Relaxed structures: Fd-3m ZnRh2O4(110) on Pm-3m BaSnO3(110)

1 cell of ZnRh2O4(110) on 2 of BaSnO3(110), with [1-10] along [1-10]; the film is strained by −3.0% and −3.0% in the plane and +3.4% along its normal. The learned potential PET-MAD placed the film on the substrate, for up to three pairs of terminations. DFT then relaxed up to 6 Å on each side of the interface, with the rest of the substrate held and the rest of the film rigid, and the same atoms of each slab alone.

The interface (14 Ba, 106 O, 32 Rh, 14 Sn and 16 Zn atoms), relaxed in r2SCAN+rVV10:
182
Lattice="0 5.8312 0 -8.2465 0 0 0 0 60.48" pbc="T T F"
O -6.184 4.471 7.665
O -2.061 4.471 7.665
Ba -8.245 5.684 8.674
Ba -4.122 5.684 8.674
O -8.245 2.621 8.817
O -4.122 2.621 8.817
Sn -6.183 2.974 8.914
Sn -2.06 2.974 8.914
O -6.185 1.304 10.113
O -2.061 1.304 10.113
O -6.188 4.23 10.486
O -2.065 4.23 10.486
O -4.124 0.017 11.745
O -0.001 0.017 11.745
Sn -6.185 5.826 11.748
Sn -2.062 5.826 11.748
Ba -4.126 2.889 11.795
Ba -0.003 2.889 11.795
O -6.185 1.458 13.217
O -2.062 1.458 13.217
O -6.185 4.373 13.217
O -2.062 4.373 13.217
Ba -4.123 0 14.675
Ba 0 0 14.675
Sn -6.185 2.916 14.675
O -4.123 2.916 14.675
Sn -2.062 2.916 14.675
O 0 2.916 14.675
O -6.185 1.458 16.133
O -2.062 1.458 16.133
O -6.185 4.373 16.133
O -2.062 4.373 16.133
Sn -6.185 0 17.591
O -4.123 0 17.591
Sn -2.062 0 17.591
O 0 0 17.591
Ba -4.123 2.916 17.591
Ba 0 2.916 17.591
O -6.185 1.458 19.049
O -2.062 1.458 19.049
O -6.185 4.373 19.049
O -2.062 4.373 19.049
Ba -4.123 0 20.506
Ba 0 0 20.506
Sn -6.185 2.916 20.506
O -4.123 2.916 20.506
Sn -2.062 2.916 20.506
O 0 2.916 20.506
O -6.185 1.458 21.964
O -2.062 1.458 21.964
O -6.185 4.373 21.964
O -2.062 4.373 21.964
Sn -6.21 0.004 23.422
O -4.128 0.001 23.397
Ba -4.113 2.872 23.38
Ba -0.015 2.905 23.406
Sn -2.042 5.827 23.429
O 0 5.809 23.41
O -6.096 4.334 24.833
O -2.139 4.287 24.787
O -6.173 1.4 24.944
O -2.093 1.389 24.953
Ba -4.125 5.595 26.125
O -8.239 2.943 26.188
Sn -6.256 2.947 26.294
Sn -1.991 2.945 26.345
O -4.145 2.836 26.363
Ba -0.087 5.791 26.755
O -2.23 4.516 27.58
O -6.139 4.421 27.81
O -2.045 1.602 27.893
Rh -4.043 1.629 28.019
O -6.129 1.662 27.954
Zn -2.897 4.526 29.347
Rh -6.228 0.128 29.417
Rh -6.242 3.102 29.423
O -8.225 0.069 29.452
O -4.162 0.254 29.5
O -4.189 2.938 29.474
O -8.209 3.249 29.469
Zn -1.011 1.685 29.595
O -6.219 1.6 30.812
O -6.289 4.552 30.816
Rh -4.196 1.624 31.008
Rh -0.062 4.562 30.953
O -2.078 4.548 31.119
O -2.191 1.638 31.155
Rh -2.137 0.174 32.545
O -4.172 0.309 32.546
Zn -7.252 1.632 32.531
O -4.173 2.96 32.546
Rh -2.135 3.096 32.544
O -0.108 3.233 32.536
Zn -5.291 4.552 32.542
O -0.118 0.048 32.555
O -2.178 1.637 33.959
O -2.097 4.551 33.958
Rh -4.199 1.633 34.094
Rh -0.078 4.551 34.094
O -6.22 1.633 34.23
O -6.304 4.552 34.227
O -0.033 0.036 35.648
Rh -6.261 0.176 35.648
O -4.243 0.317 35.649
Zn -1.157 1.631 35.648
O -4.236 2.956 35.647
Rh -6.261 3.093 35.647
O -0.039 3.227 35.647
Zn -3.118 4.554 35.647
O -6.221 1.635 37.066
O -6.301 4.552 37.067
Rh -4.201 1.635 37.202
Rh -0.076 4.548 37.202
O -2.18 1.637 37.335
O -2.097 4.548 37.338
O -0.113 0.04 38.755
Rh -2.138 0.178 38.755
O -4.162 0.311 38.755
Zn -7.241 1.638 38.755
O -4.156 2.952 38.756
Rh -2.138 3.092 38.756
O -0.12 3.232 38.757
Zn -5.281 4.546 38.756
O -2.178 1.637 40.175
O -2.097 4.551 40.173
Rh -4.199 1.633 40.31
Rh -0.078 4.551 40.31
O -6.22 1.633 40.446
O -6.304 4.552 40.443
O -0.033 0.036 41.864
Rh -6.261 0.176 41.864
O -4.243 0.317 41.865
Zn -1.157 1.631 41.864
O -4.236 2.956 41.863
Rh -6.261 3.093 41.863
O -0.039 3.227 41.863
Zn -3.118 4.554 41.863
O -6.221 1.635 43.281
O -6.301 4.552 43.283
Rh -4.201 1.635 43.418
Rh -0.076 4.548 43.418
O -2.18 1.637 43.551
O -2.097 4.548 43.554
O -0.113 0.04 44.971
Rh -2.138 0.178 44.971
O -4.162 0.311 44.971
Zn -7.241 1.638 44.971
O -4.156 2.952 44.972
Rh -2.138 3.092 44.972
O -0.12 3.232 44.973
Zn -5.281 4.546 44.972
O -2.178 1.637 46.391
O -2.097 4.551 46.389
Rh -4.199 1.633 46.526
Rh -0.078 4.551 46.526
O -6.22 1.633 46.662
O -6.304 4.552 46.659
O -0.041 0.037 48.095
Rh -6.253 0.167 48.072
O -4.239 0.306 48.062
Zn -1.185 1.635 48.073
O -4.24 2.962 48.058
Rh -6.255 3.103 48.07
O -0.042 3.236 48.096
Zn -3.127 4.549 48.099
O -6.199 1.637 49.459
O -6.306 4.551 49.49
Rh -4.195 1.637 49.644
Rh -0.08 4.552 49.639
O -2.188 1.64 49.755
O -2.074 4.554 49.763
Zn -7.367 1.636 50.911
O -4.11 0.304 51.093
O -4.103 2.973 51.091
O -0.12 0.056 51.224
Rh -2.173 0.225 51.222
Rh -2.167 3.054 51.22
O -0.114 3.22 51.223
Zn -5.166 4.551 51.299
O -1.973 4.557 52.523
Rh -8.101 4.553 52.661
O -6.268 4.543 52.832

The strained slab of Fd-3m ZnRh2O4(110) alone (64 O, 32 Rh and 16 Zn atoms), relaxed in r2SCAN+rVV10:
112
Lattice="0 5.8312 0 -8.2465 0 0 0 0 38.4" pbc="T T F"
O -2.15 1.626 6.671
Rh -3.978 1.625 6.849
O -6.094 1.625 6.97
Zn -1.085 1.625 8.233
Rh -6.326 0.16 8.305
O -4.257 0.294 8.292
O -4.257 2.954 8.293
Rh -6.326 3.089 8.305
O -0.009 0.046 8.427
O -0.009 3.204 8.427
Zn -3.276 4.54 8.574
O -6.183 1.625 9.744
O -6.354 4.54 9.758
Rh -0.102 4.54 9.846
Rh -4.194 1.624 9.868
O -2.185 1.624 10.013
O -2.111 4.54 10.037
O -0.121 0.035 11.442
Rh -2.142 0.175 11.436
O -4.175 0.301 11.417
Zn -7.26 1.625 11.419
O -4.175 2.944 11.418
Rh -2.142 3.073 11.436
O -0.121 3.215 11.441
Zn -5.326 4.538 11.429
O -2.185 1.626 12.85
O -2.105 4.54 12.848
Rh -4.207 1.621 12.985
Rh -0.085 4.54 12.984
O -6.227 1.622 13.121
O -6.311 4.541 13.118
O -0.04 0.025 14.538
Rh -6.268 0.165 14.539
O -4.25 0.306 14.54
Zn -1.165 1.62 14.539
O -4.244 2.945 14.537
Rh -6.268 3.082 14.537
O -0.046 3.216 14.537
Zn -3.125 4.543 14.537
O -6.228 1.624 15.956
O -6.308 4.541 15.957
Rh -4.208 1.624 16.092
Rh -0.083 4.537 16.093
O -2.188 1.626 16.226
O -2.104 4.537 16.229
O -0.12 0.029 17.645
Rh -2.145 0.167 17.645
O -4.17 0.3 17.645
Zn -7.248 1.627 17.645
O -4.164 2.941 17.646
Rh -2.145 3.081 17.646
O -0.127 3.221 17.648
Zn -5.288 4.535 17.646
O -2.185 1.626 19.065
O -2.105 4.54 19.064
Rh -4.207 1.621 19.201
Rh -0.085 4.54 19.2
O -6.227 1.622 19.337
O -6.311 4.541 19.334
O -0.04 0.025 20.754
Rh -6.268 0.165 20.754
O -4.25 0.306 20.756
Zn -1.165 1.62 20.754
O -4.244 2.945 20.753
Rh -6.268 3.082 20.753
O -0.046 3.216 20.753
Zn -3.125 4.543 20.753
O -6.228 1.624 22.172
O -6.308 4.541 22.173
Rh -4.208 1.624 22.308
Rh -0.083 4.537 22.308
O -2.188 1.626 22.442
O -2.104 4.537 22.445
O -0.12 0.029 23.861
Rh -2.145 0.167 23.861
O -4.17 0.3 23.861
Zn -7.248 1.627 23.861
O -4.164 2.941 23.862
Rh -2.145 3.081 23.862
O -0.127 3.221 23.863
Zn -5.288 4.535 23.862
O -2.185 1.626 25.281
O -2.105 4.54 25.28
Rh -4.207 1.621 25.416
Rh -0.085 4.54 25.416
O -6.311 4.541 25.549
O -6.227 1.622 25.552
O -4.247 2.951 26.948
O -0.049 0.026 26.985
Rh -6.26 0.156 26.962
O -4.246 0.295 26.952
Zn -1.192 1.624 26.964
Rh -6.263 3.092 26.96
O -0.049 3.225 26.986
Zn -3.134 4.537 26.989
O -6.207 1.625 28.349
O -6.313 4.54 28.38
Rh -4.202 1.625 28.535
Rh -0.088 4.541 28.529
O -2.196 1.629 28.645
O -2.081 4.543 28.653
Zn -7.375 1.625 29.801
O -4.117 0.293 29.983
O -4.11 2.962 29.981
O -0.127 0.045 30.114
Rh -2.18 0.214 30.112
Rh -2.174 3.043 30.11
O -0.121 3.209 30.114
Zn -5.173 4.54 30.189
O -1.98 4.546 31.414
Rh -8.108 4.541 31.552
O -6.276 4.532 31.722

The interface (14 Ba, 106 O, 32 Rh, 14 Sn and 16 Zn atoms), relaxed in r2SCAN+rVV10:
182
Lattice="0 5.8312 0 -8.2465 0 0 0 0 60.48" pbc="T T F"
O -6.184 4.471 7.696
O -2.061 4.471 7.696
Ba -8.245 5.684 8.704
Ba -4.122 5.684 8.704
O -8.245 2.621 8.848
O -4.122 2.621 8.848
Sn -6.183 2.974 8.945
Sn -2.06 2.974 8.945
O -6.185 1.304 10.143
O -2.061 1.304 10.143
O -6.188 4.23 10.516
O -2.065 4.23 10.516
O -4.124 0.017 11.775
O -0.001 0.017 11.775
Ba -4.126 2.889 11.826
Ba -0.003 2.889 11.826
Sn -6.185 5.826 11.779
Sn -2.062 5.826 11.779
O -6.185 1.458 13.248
O -2.062 1.458 13.248
O -6.185 4.373 13.248
O -2.062 4.373 13.248
Ba -4.123 0 14.706
Ba 0 0 14.706
Sn -6.185 2.916 14.706
O -4.123 2.916 14.706
Sn -2.062 2.916 14.706
O 0 2.916 14.706
O -6.185 1.458 16.163
O -2.062 1.458 16.163
O -6.185 4.373 16.163
O -2.062 4.373 16.163
Sn -6.185 0 17.621
O -4.123 0 17.621
Sn -2.062 0 17.621
O 0 0 17.621
Ba -4.123 2.916 17.621
Ba 0 2.916 17.621
O -6.185 1.458 19.079
O -2.062 1.458 19.079
O -6.185 4.373 19.079
O -2.062 4.373 19.079
Ba -4.123 0 20.537
Ba 0 0 20.537
Sn -6.185 2.916 20.537
O -4.123 2.916 20.537
Sn -2.062 2.916 20.537
O 0 2.916 20.537
O -6.185 1.458 21.995
O -2.062 1.458 21.995
O -6.185 4.373 21.995
O -2.062 4.373 21.995
O -4.12 0.011 23.434
Ba -8.23 2.912 23.42
Ba -4.124 2.876 23.4
O -8.234 5.818 23.423
Sn -6.191 0.003 23.466
Sn -2.035 5.83 23.457
O -2.16 4.286 24.787
O -6.09 4.323 24.853
O -6.135 1.384 25.013
O -2.074 1.356 24.99
Sn -1.98 2.939 26.255
O -0.001 2.905 26.255
Sn -6.227 2.951 26.339
Ba -4.111 5.561 26.28
O -4.042 2.874 26.395
Ba -8.047 0.078 26.951
O -1.988 4.585 27.663
O -6.107 4.374 27.776
O -6.09 1.727 28.01
Rh -4.076 1.67 28.102
O -2.031 1.699 28.057
Zn -1.577 3.344 29.041
O -4.055 3.123 29.38
Rh -6.064 3.176 29.446
Rh -2.023 0.134 29.472
O -3.997 0.254 29.457
O -8.227 0.151 29.683
O -8.081 3.095 29.716
Zn -5.038 0.221 31.048
O -1.942 1.435 31.014
O -6.137 1.834 31.046
O -1.977 4.594 30.998
Rh -8.146 1.613 31.065
Zn -3.196 2.973 31.123
O -6.134 4.444 31.084
Rh -8.144 4.558 31.096
O -8.222 0.172 32.514
O -8.112 3.081 32.521
Rh -1.986 0.145 32.62
Rh -6.104 3.094 32.623
O -4.013 0.159 32.764
O -4.084 3.076 32.786
Zn -7.187 0.157 34.182
O -2.019 1.482 34.181
Rh -4.044 1.619 34.18
O -6.069 1.753 34.181
Zn -0.901 3.08 34.181
O -6.063 4.394 34.181
Rh -4.044 4.534 34.182
O -2.026 4.674 34.183
O -4.004 0.161 35.599
O -4.085 3.078 35.601
Rh -1.984 0.162 35.735
Rh -6.106 3.074 35.736
O -8.21 0.163 35.869
O -8.127 3.074 35.872
Zn -5.024 0.164 37.288
O -1.94 1.478 37.289
Rh -8.168 1.618 37.29
O -6.15 1.758 37.291
Zn -3.064 3.072 37.29
O -6.143 4.398 37.289
Rh -8.168 4.535 37.288
O -1.946 4.668 37.288
O -8.208 0.163 38.709
O -8.127 3.077 38.707
Rh -1.983 0.159 38.844
Rh -6.108 3.077 38.843
O -4.003 0.159 38.98
O -4.087 3.078 38.977
Zn -7.187 0.157 40.398
O -2.019 1.482 40.397
Rh -4.044 1.619 40.396
O -6.069 1.753 40.396
Zn -0.901 3.08 40.396
O -6.063 4.394 40.397
Rh -4.044 4.534 40.398
O -2.026 4.674 40.399
O -4.004 0.161 41.815
O -4.085 3.078 41.816
Rh -1.984 0.162 41.951
Rh -6.106 3.074 41.952
O -8.21 0.163 42.085
O -8.127 3.074 42.088
Zn -5.024 0.164 43.504
O -1.94 1.478 43.505
Rh -8.168 1.618 43.506
O -6.15 1.758 43.507
Zn -3.064 3.072 43.506
O -6.143 4.398 43.505
Rh -8.168 4.535 43.504
O -1.946 4.668 43.504
O -8.208 0.163 44.924
O -8.127 3.077 44.923
Rh -1.983 0.159 45.06
Rh -6.108 3.077 45.059
O -4.003 0.159 45.196
O -4.087 3.078 45.193
Zn -7.187 0.157 46.613
O -2.019 1.482 46.613
Rh -4.044 1.619 46.612
O -6.069 1.753 46.612
Zn -0.901 3.08 46.612
O -6.063 4.394 46.613
Rh -4.044 4.534 46.613
O -2.026 4.674 46.615
O -4.017 0.158 48.031
O -4.072 3.082 48.031
Rh -1.992 0.188 48.159
Rh -6.097 3.049 48.159
O -8.225 0.19 48.278
O -8.111 3.05 48.28
O -1.954 1.548 49.672
Rh -8.167 1.619 49.712
O -6.133 1.691 49.674
O -6.159 4.322 49.733
Rh -8.172 4.536 49.685
O -1.937 4.751 49.734
Zn -5.008 0.111 49.776
Zn -3.08 3.125 49.776
O -0.02 0.144 51.116
O -8.08 3.097 51.116
Rh -2.057 0.208 51.247
Rh -6.037 3.033 51.245
O -4.027 0.145 51.449
O -4.067 3.093 51.446
Zn -8.169 4.534 52.581
Rh -4.05 4.534 52.748
O -6.138 4.26 52.779
O -1.96 4.806 52.775

The strained slab of Fd-3m ZnRh2O4(110) alone (64 O, 32 Rh and 16 Zn atoms), relaxed in r2SCAN+rVV10:
112
Lattice="0 5.8312 0 -8.2465 0 0 0 0 38.4" pbc="T T F"
O -1.919 1.654 6.894
O -5.583 1.824 6.884
Rh -3.825 1.342 7.18
Zn -1.427 3.475 7.42
Rh -1.92 0.023 8.179
O -3.883 2.969 8.257
Rh -5.88 3.093 8.32
O -3.946 5.647 8.296
O -8.218 0.18 8.514
O -7.974 3.14 8.461
O -6.037 1.802 9.827
Zn -4.949 0.162 9.941
Rh -8.096 1.645 9.854
O -6.077 4.425 9.916
Rh -8.079 4.568 9.888
O -1.869 4.709 9.852
O -1.829 1.585 10.015
Zn -2.962 3.1 10
O -8.136 0.199 11.314
O -8.029 3.098 11.328
Rh -1.902 0.187 11.439
Rh -6.03 3.083 11.442
O -3.93 0.165 11.593
O -4.018 3.084 11.604
Zn -7.114 0.157 13.003
O -1.946 1.482 13.002
Rh -3.971 1.619 13.002
O -5.996 1.752 13.002
Zn -0.828 3.079 13.002
O -5.99 4.393 13.003
Rh -3.971 4.533 13.003
O -1.953 4.673 13.004
O -3.931 0.161 14.421
O -4.011 3.078 14.422
Rh -1.911 0.161 14.557
Rh -6.033 3.074 14.557
O -8.137 0.162 14.69
O -8.053 3.074 14.693
Zn -4.951 0.164 16.11
O -1.866 1.478 16.111
Rh -8.094 1.618 16.111
O -6.077 1.758 16.112
Zn -2.991 3.072 16.111
O -6.069 4.397 16.11
Rh -8.094 4.535 16.11
O -1.872 4.668 16.11
O -8.134 0.162 17.53
O -8.054 3.076 17.529
Rh -1.909 0.158 17.665
Rh -6.034 3.077 17.665
O -3.93 0.158 17.801
O -4.014 3.078 17.798
Zn -7.114 0.157 19.219
O -1.946 1.482 19.218
Rh -3.971 1.619 19.218
O -5.996 1.752 19.218
Zn -0.828 3.079 19.218
O -5.99 4.393 19.219
Rh -3.971 4.533 19.219
O -1.953 4.673 19.22
O -3.931 0.161 20.637
O -4.011 3.078 20.638
Rh -1.911 0.161 20.773
Rh -6.033 3.074 20.773
O -8.137 0.162 20.906
O -8.053 3.074 20.909
Zn -4.951 0.164 22.326
O -1.866 1.478 22.327
Rh -8.094 1.618 22.327
O -6.077 1.758 22.328
Zn -2.991 3.072 22.327
O -6.069 4.397 22.326
Rh -8.094 4.535 22.326
O -1.872 4.668 22.326
O -8.134 0.162 23.746
O -8.054 3.076 23.744
Rh -1.909 0.158 23.881
Rh -6.034 3.077 23.881
O -3.93 0.158 24.017
O -4.014 3.078 24.014
Zn -7.114 0.157 25.435
O -1.946 1.482 25.434
Rh -3.971 1.619 25.433
O -5.996 1.752 25.434
Zn -0.828 3.079 25.434
O -5.99 4.393 25.435
Rh -3.971 4.533 25.435
O -1.953 4.673 25.436
O -3.943 0.157 26.852
O -3.998 3.082 26.853
Rh -1.919 0.187 26.98
Rh -6.024 3.049 26.98
O -8.152 0.19 27.1
O -8.037 3.05 27.102
O -1.88 1.548 28.493
Rh -8.094 1.618 28.533
O -6.06 1.69 28.496
Rh -8.099 4.536 28.507
Zn -4.935 0.11 28.597
Zn -3.007 3.125 28.598
O -6.085 4.322 28.555
O -1.864 4.75 28.556
O -8.193 0.144 29.938
O -8.006 3.097 29.938
Rh -1.983 0.208 30.068
Rh -5.963 3.033 30.067
O -3.954 0.144 30.27
O -3.994 3.092 30.267
Zn -8.096 4.533 31.403
O -6.065 4.26 31.601
Rh -3.977 4.534 31.569
O -1.887 4.805 31.597

The interface (14 Ba, 106 O, 32 Rh, 14 Sn and 16 Zn atoms), relaxed in r2SCAN+rVV10:
182
Lattice="0 5.8312 0 -8.2465 0 0 0 0 60.48" pbc="T T F"
O -6.184 4.471 7.369
O -2.061 4.471 7.369
Ba -8.245 5.684 8.377
Ba -4.122 5.684 8.377
O -8.245 2.621 8.521
O -4.122 2.621 8.521
Sn -6.183 2.974 8.618
Sn -2.06 2.974 8.618
O -6.185 1.304 9.816
O -2.061 1.304 9.816
O -6.188 4.23 10.189
O -2.065 4.23 10.189
O -4.124 0.017 11.448
O -0.001 0.017 11.448
Ba -4.126 2.889 11.499
Ba -0.003 2.889 11.499
Sn -6.185 5.826 11.452
Sn -2.062 5.826 11.452
O -6.185 1.458 12.921
O -2.062 1.458 12.921
O -6.185 4.373 12.921
O -2.062 4.373 12.921
Ba -4.123 0 14.379
Ba 0 0 14.379
Sn -6.185 2.916 14.379
O -4.123 2.916 14.379
Sn -2.062 2.916 14.379
O 0 2.916 14.379
O -6.185 1.458 15.837
O -2.062 1.458 15.837
O -6.185 4.373 15.837
O -2.062 4.373 15.837
Sn -6.185 0 17.294
O -4.123 0 17.294
Sn -2.062 0 17.294
O 0 0 17.294
Ba -4.123 2.916 17.294
Ba 0 2.916 17.294
O -6.185 1.458 18.752
O -2.062 1.458 18.752
O -6.185 4.373 18.752
O -2.062 4.373 18.752
Ba -4.123 0 20.21
Ba 0 0 20.21
Sn -6.185 2.916 20.21
O -4.123 2.916 20.21
Sn -2.062 2.916 20.21
O 0 2.916 20.21
O -6.185 1.458 21.668
O -2.062 1.458 21.668
O -6.185 4.373 21.668
O -2.062 4.373 21.668
O -4.129 0.014 23.024
Ba -4.144 2.892 23.045
Ba -0.005 2.908 23.046
Sn -6.149 0.013 23.142
O -8.236 0.015 23.19
Sn -2.091 5.795 23.173
O -2.125 4.069 24.264
O -6.148 1.526 24.593
O -6.202 4.437 24.664
O -2.07 1.232 24.829
Sn -2.149 2.933 25.913
Sn -6.116 2.973 26.003
Ba -8.008 0.103 26.06
O -8.23 2.581 26.241
O -4.134 2.845 26.271
O -1.454 4.562 26.784
Ba -4.037 5.776 27.249
O -6.456 3.778 27.846
Rh -0.283 3.464 28.069
O -2.236 3.136 28.392
O -2.022 0.404 28.463
O -4.31 1.645 29.711
O -0.138 2.014 29.653
Rh -2.358 4.705 29.729
O -4.368 4.844 29.722
Rh -2.287 1.787 29.758
Zn -5.396 3.235 29.753
O -0.346 4.552 29.782
Zn -7.697 0.344 30.069
Rh -4.402 0.328 31.246
O -2.378 0.298 31.173
O -2.317 3.267 31.202
Rh -0.282 3.237 31.302
O -6.503 3.23 31.418
O -6.416 0.312 31.453
O -0.243 1.9 32.846
O -4.449 4.841 32.841
Zn -1.393 0.308 32.867
O -4.437 1.632 32.851
Rh -6.457 1.776 32.855
Zn -3.336 3.242 32.852
O -0.255 4.545 32.856
Rh -6.464 4.684 32.854
O -6.429 0.313 34.269
O -6.509 3.23 34.27
Rh -4.409 0.313 34.405
Rh -0.284 3.226 34.406
O -2.388 0.314 34.539
O -2.305 3.226 34.542
Zn -7.449 0.316 35.958
O -4.364 1.63 35.959
Rh -2.346 1.77 35.959
O -0.328 1.91 35.961
Zn -5.489 3.224 35.959
O -0.321 4.549 35.958
Rh -2.346 4.687 35.958
O -4.371 4.82 35.958
O -2.386 0.314 37.378
O -2.305 3.228 37.377
Rh -4.407 0.31 37.513
Rh -0.286 3.229 37.513
O -6.428 0.31 37.65
O -6.512 3.23 37.647
Zn -1.366 0.308 39.067
O -4.444 1.634 39.066
Rh -6.469 1.771 39.066
O -0.247 1.904 39.066
Zn -3.326 3.231 39.066
O -0.241 4.545 39.067
Rh -6.469 4.685 39.067
O -4.451 4.825 39.069
O -6.429 0.313 40.485
O -6.509 3.23 40.486
Rh -4.409 0.313 40.621
Rh -0.284 3.226 40.621
O -2.388 0.314 40.755
O -2.305 3.226 40.758
Zn -7.449 0.316 42.174
O -4.364 1.63 42.175
Rh -2.346 1.77 42.175
O -0.328 1.91 42.176
Zn -5.489 3.224 42.175
O -0.321 4.549 42.174
Rh -2.346 4.687 42.174
O -4.371 4.82 42.174
O -2.386 0.314 43.594
O -2.305 3.228 43.593
Rh -4.407 0.31 43.729
Rh -0.286 3.229 43.729
O -6.428 0.31 43.865
O -6.512 3.23 43.862
Zn -1.366 0.308 45.283
O -4.444 1.634 45.282
Rh -6.469 1.771 45.282
O -0.247 1.904 45.282
Zn -3.326 3.231 45.282
O -0.241 4.545 45.283
Rh -6.469 4.685 45.283
O -4.451 4.825 45.284
O -6.429 0.313 46.701
O -6.509 3.23 46.702
Rh -4.409 0.313 46.837
Rh -0.284 3.226 46.837
O -2.388 0.314 46.97
O -2.305 3.226 46.973
Zn -7.401 0.31 48.412
O -4.381 1.629 48.409
Rh -2.343 1.768 48.369
O -0.318 1.894 48.383
Zn -5.543 3.228 48.416
O -0.32 4.56 48.379
Rh -2.345 4.689 48.367
O -4.382 4.828 48.409
O -2.393 0.313 49.77
O -2.276 3.23 49.768
Rh -4.417 0.312 49.972
Rh -0.256 3.229 49.968
O -6.434 0.313 50.115
O -6.499 3.228 50.128
Zn -0.939 0.316 51.017
Zn -3.51 3.229 51.181
O -0.207 1.932 51.482
O -0.207 4.53 51.479
O -4.388 1.615 51.551
Rh -6.471 1.791 51.628
Rh -6.47 4.666 51.629
O -4.387 4.845 51.555
O -6.303 3.229 52.854
O -6.294 0.315 52.968
Rh -4.354 0.313 53.116

The strained slab of Fd-3m ZnRh2O4(110) alone (64 O, 32 Rh and 16 Zn atoms), relaxed in r2SCAN+rVV10:
112
Lattice="0 5.8312 0 -8.2465 0 0 0 0 38.4" pbc="T T F"
Rh -0.349 3.232 6.587
O -2.243 3.229 6.865
O -2.096 0.314 6.995
Rh -2.339 1.758 8.203
Rh -2.34 4.7 8.203
O -0.261 1.94 8.27
O -0.262 4.518 8.271
O -4.303 1.627 8.354
O -4.304 4.832 8.354
Zn -7.676 0.314 8.648
Zn -5.087 3.23 8.806
O -2.344 0.314 9.688
O -2.311 3.229 9.711
Rh -4.369 0.314 9.835
Rh -0.292 3.228 9.843
O -6.391 0.314 10.037
O -6.519 3.229 10.046
Zn -1.398 0.312 11.413
O -4.434 1.643 11.43
Rh -6.462 1.772 11.447
O -0.254 1.91 11.418
Zn -3.278 3.23 11.414
O -0.255 4.545 11.418
Rh -6.463 4.687 11.447
O -4.434 4.817 11.429
O -6.423 0.313 12.847
O -6.504 3.231 12.849
Rh -4.404 0.314 12.984
Rh -0.278 3.226 12.984
O -2.383 0.315 13.117
O -2.299 3.227 13.12
Zn -7.443 0.316 14.537
O -4.359 1.63 14.538
Rh -2.34 1.77 14.538
O -0.322 1.911 14.539
Zn -5.483 3.225 14.538
O -0.315 4.55 14.537
Rh -2.34 4.687 14.537
O -4.365 4.821 14.537
O -2.38 0.315 15.957
O -2.3 3.229 15.955
Rh -4.402 0.311 16.092
Rh -0.28 3.229 16.092
O -6.423 0.311 16.228
O -6.506 3.231 16.225
Zn -1.36 0.309 17.646
O -4.439 1.634 17.645
Rh -6.463 1.772 17.644
O -0.242 1.905 17.645
Zn -3.32 3.232 17.645
O -0.235 4.546 17.645
Rh -6.463 4.686 17.646
O -4.446 4.826 17.647
O -6.423 0.313 19.063
O -6.504 3.231 19.065
Rh -4.404 0.314 19.2
Rh -0.278 3.226 19.2
O -2.383 0.315 19.333
O -2.299 3.227 19.336
Zn -7.443 0.316 20.753
O -4.359 1.63 20.753
Rh -2.34 1.77 20.754
O -0.322 1.911 20.755
Zn -5.483 3.225 20.754
O -0.315 4.55 20.753
Rh -2.34 4.687 20.752
O -4.365 4.821 20.753
O -2.38 0.315 22.173
O -2.3 3.229 22.171
Rh -4.402 0.311 22.308
Rh -0.28 3.229 22.308
O -6.423 0.311 22.444
O -6.506 3.231 22.441
Zn -1.36 0.309 23.862
O -4.439 1.634 23.861
Rh -6.463 1.772 23.86
O -0.242 1.905 23.861
Zn -3.32 3.232 23.861
O -0.235 4.546 23.861
Rh -6.463 4.686 23.862
O -4.446 4.826 23.863
O -6.423 0.313 25.279
O -6.504 3.231 25.281
Rh -4.404 0.314 25.416
Rh -0.278 3.226 25.416
O -2.383 0.315 25.549
O -2.299 3.227 25.552
Rh -2.337 1.769 26.947
Rh -2.339 4.689 26.946
Zn -7.395 0.311 26.99
O -4.375 1.63 26.988
O -0.313 1.895 26.961
Zn -5.538 3.228 26.995
O -0.315 4.56 26.958
O -4.376 4.829 26.988
O -2.387 0.314 28.348
O -2.27 3.231 28.347
Rh -0.251 3.23 28.546
Rh -4.412 0.313 28.55
O -6.428 0.314 28.693
O -6.494 3.229 28.706
Zn -0.933 0.317 29.595
Zn -3.504 3.23 29.759
O -4.382 1.616 30.13
O -0.201 1.933 30.06
O -0.202 4.531 30.058
O -4.381 4.846 30.134
Rh -6.466 1.791 30.206
Rh -6.465 4.667 30.208
O -6.298 3.23 31.433
O -6.288 0.316 31.546
Rh -4.348 0.314 31.695
